Relaxed surfaces of TlAgUS3 (Cmcm)

Miller indices refer to the conventional cell with roughly a = 4.1 Å, b = 13.8 Å, c = 10.5 Å. A slab's termination, or an adsorbate's site, needn't be the most stable one. Unless it was free, the lattice is the bulk crystal's, which may come from another functional.

A (010) slab (4 Ag, 12 S, 4 Tl and 4 U atoms, net moment 8 μB), relaxed in r2SCAN+rVV10:
24
Lattice="4.1077 0 0 0 10.5552 0 0 0 28.4615" pbc="T T F"
Tl 0 7.916 7.95
S 0 0.323 9.062
S 0 4.954 9.062
Ag 0 2.639 9.955
S 2.054 7.916 10.062
U 2.054 0.025 10.82
U 2.054 5.252 10.82
S 2.054 2.639 11.61
Ag 0 7.916 11.757
S 0 5.61 12.601
S 0 10.222 12.601
Tl 0 2.639 13.947
Tl 2.054 7.916 14.514
S 2.054 0.333 15.86
S 2.054 4.945 15.86
Ag 2.054 2.639 16.705
S 0 7.916 16.852
U 0 5.303 17.642
U 0 10.53 17.642
S 0 2.639 18.399
Ag 2.054 7.916 18.507
S 2.054 5.601 19.4
S 2.054 10.232 19.4
Tl 2.054 2.639 20.511

A (130) slab (8 Ag, 24 S, 8 Tl and 8 U atoms, net moment 16 μB), relaxed in r2SCAN+rVV10:
48
Lattice="9.134 0 0 0 10.5552 0 0 0 26.3943" pbc="T T F"
S 3.054 2.639 8.078
Tl 8.941 2.639 8.126
Ag 5.683 2.639 8.167
S 6.136 0.295 8.332
S 6.136 4.983 8.332
U 3.613 0.038 8.761
U 3.613 5.24 8.761
S 0.931 5.59 8.923
S 4.085 7.916 8.945
S 0.931 10.243 8.923
Tl 7.145 7.916 9.131
Ag 1.536 7.916 9.483
Ag 2.761 2.639 10.708
S 0.185 2.639 11.137
Tl 6.171 2.639 11.209
S 3.464 0.357 11.396
S 3.464 4.92 11.396
U 0.757 5.285 11.633
U 0.757 10.547 11.633
S 7.233 5.612 12.046
S 7.233 10.22 12.046
S 1.323 7.916 12.119
Tl 4.484 7.916 12.137
Ag 7.877 7.916 12.59
Ag 0.129 2.639 13.804
S 0.773 0.335 14.348
Tl 3.522 2.639 14.257
S 6.683 2.639 14.275
S 0.773 4.943 14.348
U 7.248 0.008 14.762
U 7.248 5.27 14.762
S 4.542 5.635 14.998
S 4.542 10.198 14.998
Tl 1.834 7.916 15.185
S 7.82 7.916 15.257
Ag 5.245 7.916 15.687
Ag 6.469 2.639 16.911
Tl 0.861 2.639 17.263
S 3.92 2.639 17.45
S 7.075 0.313 17.472
S 7.075 4.965 17.472
U 4.392 5.315 17.633
U 4.392 10.517 17.633
S 1.869 5.572 18.062
S 1.869 10.261 18.062
Ag 2.322 7.916 18.227
S 4.951 7.916 18.317
Tl 8.198 7.916 18.268

A (011) slab (6 Ag, 18 S, 6 Tl and 6 U atoms, net moment 12 μB), relaxed in r2SCAN+rVV10 with the first 12 atoms held:
36
Lattice="4.1077 0 0 0 17.1252 0 0 0 28.9431" pbc="T T F"
S 0 6.348 12.869
Ag 0 14.977 12.921
S 2.054 2.942 13.119
S 0 11.082 13.658
Tl 2.054 8.22 14.335
U 0 4.114 14.472
U 2.054 12.676 14.472
Tl 2.054 0.007 14.608
S 0 14.271 15.285
S 2.054 5.286 15.824
Ag 0 10.376 16.022
S 0 1.88 16.074
Ag 0 17.032 7.988
S 2.054 1.007 8.741
S 0 14.744 8.992
S 2.054 5.846 9.466
Tl 0 2.724 10.25
U 2.054 15.914 10.269
U 0 7.364 10.408
Tl 0 11.67 10.618
S 2.054 9.089 10.735
S 0 17.086 11.658
Ag 2.054 5.031 11.805
S 2.054 13.717 11.921
S 2.054 11.636 17.022
Ag 2.054 3.196 17.138
S 0 8.267 17.285
S 2.054 16.264 18.208
Tl 0 13.682 18.325
U 0 0.864 18.535
Tl 0 5.504 18.693
U 2.054 9.439 18.675
S 2.054 2.381 19.478
S 0 10.609 19.951
S 2.054 7.22 20.202
Ag 0 8.321 20.955

A (001) slab (8 Ag, 24 S, 8 Tl and 8 U atoms, net moment 16 μB), relaxed in r2SCAN+rVV10:
48
Lattice="4.1077 0 0 0 13.4856 0 0 0 36.5303" pbc="T T F"
Ag 0 6.195 7.821
S 2.054 7.51 7.754
Tl 0 9.855 8.081
S 2.054 11.838 9.651
S 0 4.995 10.018
U 2.054 6.699 10.309
U 0 13.41 10.42
S 2.054 1.699 10.629
S 0 8.485 10.707
Tl 0 3.571 12.872
Tl 2.054 10.315 12.933
Ag 2.054 0.835 12.956
S 2.054 5.965 12.975
Ag 0 7.556 12.992
S 0 12.649 12.968
S 2.054 1.757 15.24
S 0 8.476 15.275
U 2.054 6.724 15.619
U 0 13.476 15.633
S 0 4.982 15.963
S 2.054 11.696 15.993
S 2.054 7.509 18.227
Tl 0 9.884 18.244
S 0 0.766 18.303
Tl 2.054 3.141 18.287
Ag 0 5.893 18.254
Ag 2.054 12.636 18.276
S 0 4.954 20.537
S 2.054 11.725 20.568
U 2.054 6.733 20.898
U 0 13.467 20.911
S 2.054 1.733 21.255
S 0 8.5 21.291
Ag 2.054 0.814 23.538
Tl 0 3.572 23.598
S 2.054 5.906 23.562
Ag 0 7.578 23.574
S 0 12.708 23.555
Tl 2.054 10.314 23.659
S 2.054 1.742 25.823
S 0 8.442 25.901
U 2.054 6.668 26.111
U 0 13.442 26.222
S 2.054 11.738 26.512
S 0 5.095 26.879
Tl 2.054 3.113 28.449
Ag 2.054 12.938 28.71
S 0 0.767 28.776

A (041) slab (8 Ag, 24 S, 8 Tl and 8 U atoms, net moment 16 μB), relaxed in r2SCAN+rVV10 with the first 24 atoms held:
48
Lattice="4.1077 0 0 2.0538 22.161 0 0 0 30.4267" pbc="T T F"
Tl 4.108 5.523 12.104
U 4.108 14.158 13.119
S 4.108 16.906 13.051
S 2.054 20.046 13.082
S 2.054 8.27 13.155
S 4.108 11.409 13.187
Tl 2.054 0.631 14.133
S 2.054 3.895 14.553
Ag 2.054 6.356 14.712
U 4.108 9.131 14.724
Ag 2.054 11.905 14.737
S 2.054 14.366 14.896
Tl 2.054 17.63 15.316
U 4.108 4.103 16.33
S 4.108 6.852 16.262
S 2.054 9.991 16.294
S 4.108 1.355 16.398
S 4.108 20.376 16.367
Tl 4.108 12.738 17.345
S 4.108 16.001 17.764
Ag 2.054 1.85 17.949
Ag 4.108 18.463 17.923
U 2.054 21.237 17.936
S 2.054 4.312 18.108
Tl 2.064 20.948 8.008
S 4.114 1.914 8.151
Ag 4.112 4.385 8.632
U 2.061 2.177 9.893
S 2.058 4.875 9.853
S 2.075 18.379 9.933
S 4.118 21.567 10.036
Tl 2.053 10.874 11.118
S 2.04 13.925 11.347
Ag 2.055 16.413 11.463
U 4.119 19.179 11.507
S 4.113 2.355 11.672
Ag 2.056 22.061 11.676
Tl 2.051 7.667 18.478
S 2.055 18.933 19.495
S 4.088 22.06 19.504
S 2.049 13.41 19.562
U 2.064 16.155 19.566
S 4.103 9.965 19.718
U 2.05 11.169 20.991
Ag 4.12 13.906 21.26
S 4.13 16.368 21.312
Tl 4.106 19.664 21.486
S 4.103 11.827 22.594

A (021) slab (4 Ag, 12 S, 4 Tl and 4 U atoms, net moment 8 μB), relaxed in r2SCAN+rVV10 with the first 10 atoms held:
24
Lattice="4.1077 0 0 2.0538 12.5251 0 0 0 27.3816" pbc="T T F"
S 2.054 1.578 11.397
S 2.054 7.917 11.517
Ag 2.054 5.497 11.994
U 4.108 2.812 12.693
Ag 2.054 0.128 13.392
S 4.108 10.233 13.87
S 2.054 4.046 13.989
Tl 4.108 6.971 14.301
S 4.108 1.004 14.764
U 2.054 10.89 15.534
Ag 2.054 9.146 8.022
S 2.053 6.628 8.167
Tl 2.054 3.629 8.749
S 4.108 9.928 9.086
U 4.107 7.33 9.8
S 4.107 4.669 10.592
Tl 2.053 10.992 11.164
S 2.062 8.207 16.248
Tl 2.053 2.381 16.66
S 4.098 11.51 17.173
S 4.11 4.941 17.279
Ag 4.105 9.124 17.745
U 2.057 6.423 18.194
S 4.112 7.455 19.573

A (021) slab (4 Ag, 12 S, 4 Tl and 4 U atoms, net moment 8 μB), relaxed in r2SCAN+rVV10 with the first 10 atoms held:
24
Lattice="4.1077 0 0 2.0538 12.5251 0 0 0 27.3816" pbc="T T F"
S 2.054 1.578 11.397
S 2.054 7.917 11.517
Ag 2.054 5.497 11.994
U 4.108 2.812 12.693
Ag 2.054 0.128 13.392
S 4.108 10.233 13.87
S 2.054 4.046 13.989
Tl 4.108 6.971 14.301
S 4.108 1.004 14.764
U 2.054 10.89 15.534
Ag 2.06 9.135 8.035
S 2.053 6.619 8.176
Tl 2.053 3.586 8.781
S 4.113 9.923 9.092
U 4.107 7.324 9.804
S 4.107 4.663 10.6
Tl 2.057 11.006 11.166
S 2.055 8.247 16.245
Tl 2.054 2.501 16.663
S 4.107 11.523 17.151
S 4.108 4.949 17.286
Ag 4.106 9.158 17.772
U 2.054 6.456 18.211
S 4.107 7.497 19.592

A (025) slab (12 Ag, 36 S, 12 Tl and 12 U atoms, net moment 24 μB), relaxed in r2SCAN+rVV10 with the first 28 atoms held:
72
Lattice="4.1077 0 0 2.0538 35.3277 0 0 0 27.55" pbc="T T F"
S 4.108 15.949 11.739
Ag 2.054 25.768 11.69
S 4.108 33.748 11.782
U 2.054 17.728 11.937
S 4.108 1.707 12.093
S 4.108 19.506 12.136
Ag 2.054 9.687 12.185
Tl 4.108 28.38 12.507
S 4.108 11.241 12.672
U 2.054 3.281 12.945
S 2.054 30.649 13.218
Tl 2.054 13.51 13.382
Ag 4.108 32.203 13.704
S 4.108 4.855 13.796
S 2.054 22.384 13.754
U 4.108 24.162 13.952
S 2.054 8.142 14.108
Ag 4.108 16.122 14.2
S 2.054 25.941 14.15
Tl 2.054 34.815 14.522
S 2.054 17.675 14.686
U 4.108 9.716 14.959
S 2.054 1.756 15.232
Tl 4.108 19.945 15.397
Ag 4.108 3.31 15.719
S 2.054 11.29 15.811
S 4.108 28.819 15.768
U 2.054 30.597 15.967
S 4.108 3.083 7.642
S 4.108 6.511 7.854
U 2.054 4.837 7.988
S 2.054 24.034 7.972
Ag 4.108 32.39 8.355
S 2.054 33.683 8.671
Tl 4.108 15.403 8.814
U 4.108 25.408 8.938
S 2.054 17.761 9.243
Tl 2.054 0.506 9.485
S 2.054 27.076 9.591
S 2.054 9.555 9.684
S 2.054 13.068 9.729
Ag 4.108 19.021 9.676
U 4.108 11.328 9.995
Ag 4.108 3.207 10.129
S 4.108 30.609 10.113
Tl 2.054 21.922 10.437
S 2.054 4.809 10.629
Tl 4.108 7.153 10.908
U 2.054 32.16 10.886
S 4.108 24.051 11.198
S 4.108 14.583 16.103
S 4.108 32.405 16.146
Ag 2.054 22.523 16.224
Tl 2.054 6 16.35
S 4.108 24.256 16.707
U 2.054 16.176 17.02
S 4.108 8.204 17.194
Ag 2.054 9.467 17.545
Tl 2.054 26.386 17.462
S 4.108 17.708 17.828
U 2.054 1.726 17.894
S 4.108 3.489 18.204
Tl 4.108 12.519 18.195
Ag 4.108 29.321 18.226
S 2.054 35.314 18.187
S 2.054 21.233 18.328
S 2.054 30.582 18.651
U 4.108 22.907 18.971
Tl 4.108 32.971 19.057
S 2.054 14.578 19.201
Ag 4.108 15.879 19.536
S 2.054 24.284 19.935

A (043) slab (10 Ag, 30 S, 10 Tl and 10 U atoms, net moment 20 μB), relaxed in r2SCAN+rVV10 with the first 31 atoms held:
60
Lattice="4.1077 0 0 2.0538 29.2376 0 0 0 30.0446" pbc="T T F"
Tl 4.108 9.911 12.14
S 2.054 6.982 12.402
Ag 2.054 3.022 12.578
U 2.054 13.995 12.588
Ag 2.054 24.969 12.598
S 2.054 21.009 12.774
Tl 4.108 18.079 13.036
S 2.054 0.741 13.517
S 4.108 4.148 13.754
U 4.108 22.471 13.805
S 2.054 11.556 13.857
S 4.108 14.963 14.093
Tl 4.108 26.862 14.574
S 2.054 23.933 14.837
U 4.108 1.709 15.022
Ag 4.108 12.682 15.032
Ag 2.054 19.973 15.013
S 4.108 8.722 15.208
Tl 2.054 5.793 15.471
S 2.054 17.692 15.951
U 2.054 10.185 16.239
S 4.108 21.099 16.188
S 2.054 28.508 16.291
S 2.054 2.677 16.527
Tl 2.054 14.576 17.008
S 4.108 11.647 17.271
Ag 4.108 7.687 17.447
Ag 2.054 0.396 17.466
U 4.108 18.66 17.457
S 4.108 25.674 17.642
Tl 2.054 22.745 17.905
Ag 2.056 27.77 7.982
S 2.055 25.319 8.605
S 4.109 28.728 8.889
Tl 2.054 22.506 9.758
U 4.109 26.317 10.075
S 2.054 4.154 10.343
Ag 4.108 15.449 10.502
Tl 4.109 0.979 10.689
S 4.108 13.021 11.128
S 2.054 16.425 11.388
S 4.109 23.863 11.384
U 4.108 5.5 11.519
S 2.055 27.232 11.624
S 4.112 5.431 18.417
U 2.054 27.155 18.526
S 2.058 8.811 18.613
S 4.102 16.189 18.685
S 2.064 19.615 18.945
Tl 4.113 2.493 19.383
S 4.108 28.491 19.698
U 2.058 6.388 19.953
Ag 2.06 17.386 19.985
Tl 4.111 10.592 20.206
S 2.054 13.175 20.349
U 4.107 14.823 20.955
S 2.06 3.973 21.138
S 4.111 7.364 21.385
Ag 4.114 4.95 22.043
S 2.052 16.115 22.104

A (031) slab (10 Ag, 30 S, 10 Tl and 10 U atoms, net moment 20 μB), relaxed in r2SCAN+rVV10 with the first 27 atoms held:
60
Lattice="4.1077 0 0 0 34.4175 0 0 0 29.105" pbc="T T F"
S 0 2.554 11.966
S 0 17.264 11.959
S 2.054 33.843 12.227
S 0 23.496 13.123
S 2.054 5.657 13.392
S 2.054 20.367 13.385
Ag 2.054 3.192 13.463
Tl 2.054 8.946 13.505
U 0 0.428 13.709
U 2.054 17.637 13.709
Tl 2.054 26.329 13.914
S 2.054 14.907 14.033
S 2.054 29.617 14.027
Ag 2.054 32.083 13.956
S 0 11.778 14.295
S 2.054 1.432 15.191
Ag 0 15.545 15.531
S 0 18.011 15.46
S 0 32.72 15.453
Tl 0 21.299 15.573
U 2.054 12.782 15.777
U 0 29.99 15.777
Tl 0 4.264 15.982
Ag 0 10.018 16.024
S 0 7.553 16.095
S 0 27.26 16.101
S 2.054 24.132 16.363
S 0 27.024 7.798
Tl 0 23.955 7.923
Ag 0 29.529 8.063
S 2.054 30.127 9.24
U 2.054 27.441 9.518
S 2.054 4.923 9.898
S 2.054 24.698 9.906
Tl 2.054 1.842 9.972
S 0 21.53 10.126
Ag 2.054 7.433 10.171
S 0 8.037 11.345
S 0 27.769 11.295
Ag 0 25.32 11.47
Tl 0 30.833 11.453
U 0 5.351 11.622
U 2.054 22.473 11.626
Ag 0 19.746 11.859
Tl 0 14.172 12.053
S 0 13.777 17.263
S 2.054 10.647 17.542
S 2.054 30.376 17.499
Tl 2.054 33.818 17.566
U 0 25.214 17.714
Ag 2.054 27.924 17.709
U 2.054 7.877 17.889
S 2.054 5.125 18.135
S 0 1.735 18.624
S 2.054 25.991 19.271
Tl 0 11.493 19.474
S 0 8.272 19.629
U 2.054 3.056 19.794
Ag 0 5.797 19.751
S 0 3.888 21.326

A (031) slab (10 Ag, 30 S, 10 Tl and 10 U atoms, net moment 20 μB), relaxed in r2SCAN+rVV10 with the first 27 atoms held:
60
Lattice="4.1077 0 0 0 34.4175 0 0 0 29.105" pbc="T T F"
S 0 2.554 11.966
S 0 17.264 11.959
S 2.054 33.843 12.227
S 0 23.496 13.123
S 2.054 5.657 13.392
S 2.054 20.367 13.385
Ag 2.054 3.192 13.463
Tl 2.054 8.946 13.505
U 0 0.428 13.709
U 2.054 17.637 13.709
Tl 2.054 26.329 13.914
S 2.054 14.907 14.033
S 2.054 29.617 14.027
Ag 2.054 32.083 13.956
S 0 11.778 14.295
S 2.054 1.432 15.191
Ag 0 15.545 15.531
S 0 18.011 15.46
S 0 32.72 15.453
Tl 0 21.299 15.573
U 2.054 12.782 15.777
U 0 29.99 15.777
Tl 0 4.264 15.982
Ag 0 10.018 16.024
S 0 7.553 16.095
S 0 27.26 16.101
S 2.054 24.132 16.363
S 0 27.013 7.809
Tl 0 23.875 7.972
Ag 0 29.518 8.064
S 2.054 30.106 9.241
U 2.054 27.431 9.517
S 2.054 4.955 9.839
Tl 2.054 1.927 9.937
S 2.054 24.709 9.924
S 0 21.517 10.124
Ag 2.054 7.469 10.166
S 0 8.091 11.335
S 0 27.777 11.274
Ag 0 25.335 11.497
Tl 0 30.867 11.468
U 0 5.385 11.588
U 2.054 22.464 11.632
Ag 0 19.734 11.847
Tl 0 14.166 12.051
S 0 13.777 17.263
S 2.054 10.646 17.544
S 2.054 30.373 17.501
Tl 2.054 33.828 17.558
U 0 25.213 17.714
Ag 2.054 27.921 17.711
U 2.054 7.876 17.883
S 2.054 5.133 18.153
S 0 1.741 18.66
S 2.054 25.989 19.272
Tl 0 11.501 19.472
S 0 8.279 19.619
U 2.054 3.067 19.816
Ag 0 5.804 19.751
S 0 3.908 21.343

A (001) slab (4 Ag, 12 S, 4 Tl and 4 U atoms, net moment 8 μB), relaxed in r2SCAN+rVV10 with the first 12 atoms held:
24
Lattice="4.1077 0 0 2.0538 6.7428 0 0 0 34.2338" pbc="T T F"
Ag 2.054 0.856 12.988
Tl 4.108 3.593 12.988
S 2.054 5.971 12.988
S 2.054 1.757 15.284
U 0 0 15.626
S 4.108 4.986 15.969
S 4.108 0.772 18.265
Tl 2.054 3.149 18.265
Ag 4.108 5.887 18.265
S 4.108 4.986 20.562
U 0 0 20.904
S 2.054 1.757 21.246
S 4.108 0.794 7.73
Ag 4.108 6.208 7.799
Tl 2.054 3.103 8.103
S 4.108 4.93 9.972
U 2.054 6.707 10.322
S 2.054 1.739 10.698
S 2.054 5.95 23.533
Ag 2.054 0.914 23.562
Tl 4.108 3.607 23.806
S 2.054 1.65 25.937
U 2.054 6.61 26.094
S 4.108 5.047 26.668

A (012) slab (10 Ag, 30 S, 10 Tl and 10 U atoms, net moment 20 μB), relaxed in r2SCAN+rVV10 with the first 22 atoms held:
60
Lattice="4.1077 0 0 0 28.963 0 0 0 27.5447" pbc="T T F"
S 0 6.116 11.637
Ag 2.054 12.394 11.627
S 0 26.796 11.596
S 0 20.348 12.274
Tl 2.054 0.048 12.463
Tl 0 14.943 12.625
S 2.054 23.605 12.814
Ag 0 2.597 13.46
S 2.054 8.874 13.451
S 2.054 17.157 13.491
U 0 10.635 13.772
U 0 25.116 13.772
S 2.054 4.113 14.054
S 2.054 12.395 14.094
Ag 0 18.673 14.084
S 2.054 26.627 14.731
Tl 0 6.327 14.92
Tl 2.054 21.222 15.082
S 0 0.921 15.271
Ag 2.054 8.876 15.918
S 0 15.153 15.908
S 0 23.436 15.949
S 2.054 10.911 7.813
Tl 0 2.237 8.076
S 2.054 25.275 8.495
S 2.054 4.601 8.615
Ag 0 19.233 8.77
S 2.054 28.783 8.802
U 0 12.248 8.853
U 0 27.021 8.937
Ag 0 5.831 9.139
S 2.054 20.495 9.176
S 2.054 13.869 9.646
Tl 2.054 8.649 10.145
Tl 0 22.602 10.133
S 0 17.334 10.398
S 0 2.581 11.003
S 0 10.732 11.027
Ag 2.054 25.247 10.971
U 2.054 4.385 11.289
U 2.054 18.824 11.278
U 2.054 2.446 16.267
U 2.054 16.884 16.256
S 0 10.538 16.518
S 0 18.688 16.542
Ag 2.054 24.986 16.574
S 0 3.935 17.147
Tl 2.054 12.621 17.4
Tl 0 27.631 17.411
S 2.054 7.4 17.899
S 2.054 0.774 18.368
Ag 0 15.438 18.406
U 0 23.212 18.608
U 0 9.021 18.691
S 2.054 21.45 18.743
Ag 0 2.036 18.775
S 2.054 16.669 18.93
S 2.054 24.958 19.05
Tl 0 19.033 19.469
S 2.054 10.358 19.732

A (012) slab (10 Ag, 30 S, 10 Tl and 10 U atoms, net moment 20 μB), relaxed in r2SCAN+rVV10 with the first 22 atoms held:
60
Lattice="4.1077 0 0 0 28.963 0 0 0 27.5447" pbc="T T F"
S 0 6.116 11.637
Ag 2.054 12.394 11.627
S 0 26.796 11.596
S 0 20.348 12.274
Tl 2.054 0.048 12.463
Tl 0 14.943 12.625
S 2.054 23.605 12.814
Ag 0 2.597 13.46
S 2.054 8.874 13.451
S 2.054 17.157 13.491
U 0 10.635 13.772
U 0 25.116 13.772
S 2.054 4.113 14.054
S 2.054 12.395 14.094
Ag 0 18.673 14.084
S 2.054 26.627 14.731
Tl 0 6.327 14.92
Tl 2.054 21.222 15.082
S 0 0.921 15.271
Ag 2.054 8.876 15.918
S 0 15.153 15.908
S 0 23.436 15.949
S 2.054 10.918 7.794
Tl 0 2.231 8.079
S 2.054 25.279 8.493
S 2.054 4.603 8.623
Ag 0 19.228 8.766
S 2.054 28.79 8.805
U 0 12.231 8.858
U 0 27.023 8.936
Ag 0 5.833 9.141
S 2.054 20.495 9.168
S 2.054 13.846 9.626
Tl 2.054 8.681 10.055
Tl 0 22.592 10.126
S 0 17.33 10.395
S 0 2.597 11.003
S 0 10.71 11.012
Ag 2.054 25.245 10.969
U 2.054 4.393 11.297
U 2.054 18.824 11.274
U 2.054 16.877 16.248
U 2.054 2.445 16.271
S 0 10.56 16.533
S 0 18.673 16.541
Ag 2.054 24.988 16.576
S 0 3.94 17.15
Tl 0 27.641 17.418
Tl 2.054 12.588 17.49
S 2.054 7.423 17.918
S 2.054 0.775 18.377
Ag 0 15.437 18.404
U 0 23.209 18.609
U 0 9.039 18.687
S 2.054 21.443 18.74
Ag 0 2.042 18.779
S 2.054 16.667 18.922
S 2.054 24.953 19.052
Tl 0 19.039 19.466
S 2.054 10.351 19.751

A (023) slab (8 Ag, 24 S, 8 Tl and 8 U atoms, net moment 16 μB), relaxed in r2SCAN+rVV10 with the first 19 atoms held:
48
Lattice="4.1077 0 0 2.0538 22.8167 0 0 0 28.6293" pbc="T T F"
U 2.054 15.492 12.005
S 2.054 5.674 12.449
S 4.108 22.007 12.428
S 4.108 17.208 12.514
Tl 2.054 11.086 12.682
Ag 4.108 0.633 13.181
U 4.108 7.073 13.565
Ag 4.108 13.513 13.949
Tl 2.054 3.06 14.447
S 2.054 19.755 14.615
S 2.054 8.472 14.681
S 2.054 14.956 14.701
U 4.108 21.47 15.124
S 4.108 5.168 15.547
S 4.108 0.369 15.634
S 4.108 11.652 15.568
Tl 4.108 17.064 15.801
Ag 2.054 6.611 16.3
U 2.054 13.051 16.684
Ag 4.108 1.72 7.946
S 2.054 7.811 8.34
S 2.054 2.938 8.481
Tl 4.108 13.704 8.539
U 4.108 9.489 8.962
S 2.054 11.253 8.969
S 2.054 15.983 9.364
S 2.054 22.46 9.351
Tl 4.108 4.926 9.667
Ag 4.108 17.14 10.004
U 2.054 1.043 10.388
Ag 2.054 7.515 10.802
S 4.108 2.45 11.537
S 4.108 13.748 11.507
Tl 2.054 19.857 11.518
S 4.108 9.027 11.579
Ag 2.054 19.465 17.081
Tl 4.108 9.175 17.471
S 4.108 14.438 17.725
S 4.108 20.984 17.819
S 2.054 2.878 18.159
U 4.108 4.632 18.158
S 2.054 11.166 18.607
Tl 4.108 0.349 18.797
S 2.054 6.309 18.775
S 2.054 17.701 18.817
Ag 4.108 12.382 19.146
U 4.108 19.21 19.797
S 2.054 20.313 21.024

A (132) slab (10 Ag, 30 S, 10 Tl and 10 U atoms, net moment 20 μB), relaxed in r2SCAN+rVV10:
60
Lattice="9.134 0 0 -3.5922 12.1734 0 0 0 30.28" pbc="T T F"
S 3.384 3.138 7.891
S 7.118 5.192 9.086
Tl 0.992 5.346 9.084
Ag 4.655 4.762 9.241
S -0.081 8.129 9.773
U 3.376 1.73 9.924
S 3.824 7.08 9.956
U 6.514 7.516 10.04
S 0.783 1.751 10.302
Tl 2.639 9.799 10.543
Ag -0.73 10.217 10.714
S 5.834 10.159 10.705
S 4.135 3.561 11.663
Tl 7.329 3.801 11.654
S 3.449 0.002 11.959
Ag 1.479 3.426 11.978
U 0.721 0.045 12.44
U 3.596 6.128 12.489
S 6.302 6.579 12.537
S 0.898 5.711 12.646
S 7.198 0.17 12.964
Ag 5.582 8.924 12.97
S 3.006 8.668 13.338
Tl -0.119 8.692 13.427
S 1.346 2.068 14.203
Tl 4.541 2.047 14.32
Ag 7.91 1.868 14.615
S -2.873 10.609 14.645
S 3.502 5.077 14.995
U 0.821 4.62 15.14
U 3.592 10.707 15.14
S 7.275 4.163 15.285
S 0.924 10.804 15.635
Ag 2.867 7.372 15.665
Tl 6.236 7.194 15.96
S 0.297 7.173 16.077
Tl 1.761 0.548 16.853
S 7.771 0.572 16.942
Ag 5.194 0.316 17.31
S 3.578 9.071 17.316
S 0.745 3.529 17.634
S 4.475 2.661 17.743
U 7.18 3.112 17.791
U 0.922 9.196 17.84
Ag 0.164 5.814 18.302
S -1.807 9.238 18.321
Tl 3.447 5.44 18.626
S 6.641 5.679 18.617
Ag -1.219 11.196 19.566
S 1.35 11.255 19.575
Tl 4.545 11.615 19.737
S 0.859 7.489 19.978
U 4.262 1.725 20.24
S 6.952 2.16 20.324
U -1.733 7.51 20.356
S 1.723 1.111 20.507
Ag 6.122 4.478 21.039
Tl 0.65 3.894 21.196
S 3.658 4.048 21.194
S -1.742 6.102 22.389

A (023) slab (8 Ag, 24 S, 8 Tl and 8 U atoms, net moment 16 μB), relaxed in r2SCAN+rVV10 with the first 19 atoms held:
48
Lattice="4.1077 0 0 2.0538 22.8167 0 0 0 29.5821" pbc="T T F"
Ag 4.108 17.472 12.514
U 2.054 1.095 12.898
Ag 2.054 7.535 13.282
Tl 2.054 19.899 13.781
S 4.108 13.777 13.949
S 4.108 2.494 14.014
S 4.108 8.978 14.035
U 2.054 15.492 14.458
S 2.054 5.674 14.901
S 4.108 22.007 14.881
S 4.108 17.208 14.967
Tl 2.054 11.086 15.135
Ag 4.108 0.633 15.634
U 4.108 7.073 16.017
Ag 4.108 13.513 16.401
Tl 2.054 3.06 16.9
S 2.054 8.472 17.133
S 2.054 19.755 17.068
S 2.054 14.956 17.154
S 4.103 1.926 7.655
U 2.048 3.527 8.337
S 4.102 5.208 8.573
S 4.108 16.615 8.586
U 2.054 17.745 9.795
Ag 4.107 1.408 10.074
Tl 4.108 13.853 10.711
S 2.053 7.911 10.806
S 4.109 19.243 10.78
S 2.042 2.969 10.92
U 4.107 9.569 11.429
S 2.053 11.315 11.453
Tl 4.102 5.179 11.633
S 2.054 15.956 11.759
S 2.055 22.514 11.837
U 4.109 21.456 17.576
S 4.108 5.162 17.975
S 4.107 11.68 18.017
S 4.107 0.416 18.108
Tl 4.108 17.037 18.079
Ag 2.054 6.359 18.508
U 2.054 13.089 19.205
Ag 2.053 19.684 19.546
Tl 4.107 9.269 19.668
S 4.107 14.474 20.267
S 4.107 20.864 20.297
Tl 4.106 0.04 20.979
S 2.053 11.131 21.066
Ag 4.107 12.353 21.616

A (023) slab (8 Ag, 24 S, 8 Tl and 8 U atoms, net moment 16 μB), relaxed in r2SCAN+rVV10 with the first 19 atoms held:
48
Lattice="4.1077 0 0 2.0538 22.8167 0 0 0 29.5821" pbc="T T F"
Ag 4.108 17.472 12.514
U 2.054 1.095 12.898
Ag 2.054 7.535 13.282
Tl 2.054 19.899 13.781
S 4.108 13.777 13.949
S 4.108 2.494 14.014
S 4.108 8.978 14.035
U 2.054 15.492 14.458
S 2.054 5.674 14.901
S 4.108 22.007 14.881
S 4.108 17.208 14.967
Tl 2.054 11.086 15.135
Ag 4.108 0.633 15.634
U 4.108 7.073 16.017
Ag 4.108 13.513 16.401
Tl 2.054 3.06 16.9
S 2.054 8.472 17.133
S 2.054 19.755 17.068
S 2.054 14.956 17.154
S 4.113 1.923 7.657
U 2.06 3.523 8.334
S 4.114 5.201 8.563
S 4.107 16.665 8.593
U 2.053 17.776 9.808
Ag 4.109 1.413 10.077
S 2.055 7.884 10.805
Tl 4.108 13.791 10.782
S 4.107 19.266 10.807
S 2.064 2.974 10.917
U 4.109 9.555 11.417
S 2.055 11.314 11.438
Tl 4.114 5.19 11.626
S 2.054 15.972 11.776
S 2.049 22.518 11.837
U 4.113 21.465 17.58
S 4.107 5.173 17.972
S 4.108 11.684 18.022
Tl 4.11 17.09 18.028
S 4.123 0.434 18.113
Ag 2.053 6.365 18.51
U 2.054 13.094 19.204
Ag 2.07 19.702 19.552
Tl 4.108 9.283 19.684
S 4.108 14.476 20.267
S 4.124 20.883 20.303
Tl 0.018 0.057 20.986
S 2.055 11.135 21.068
Ag 4.108 12.36 21.615
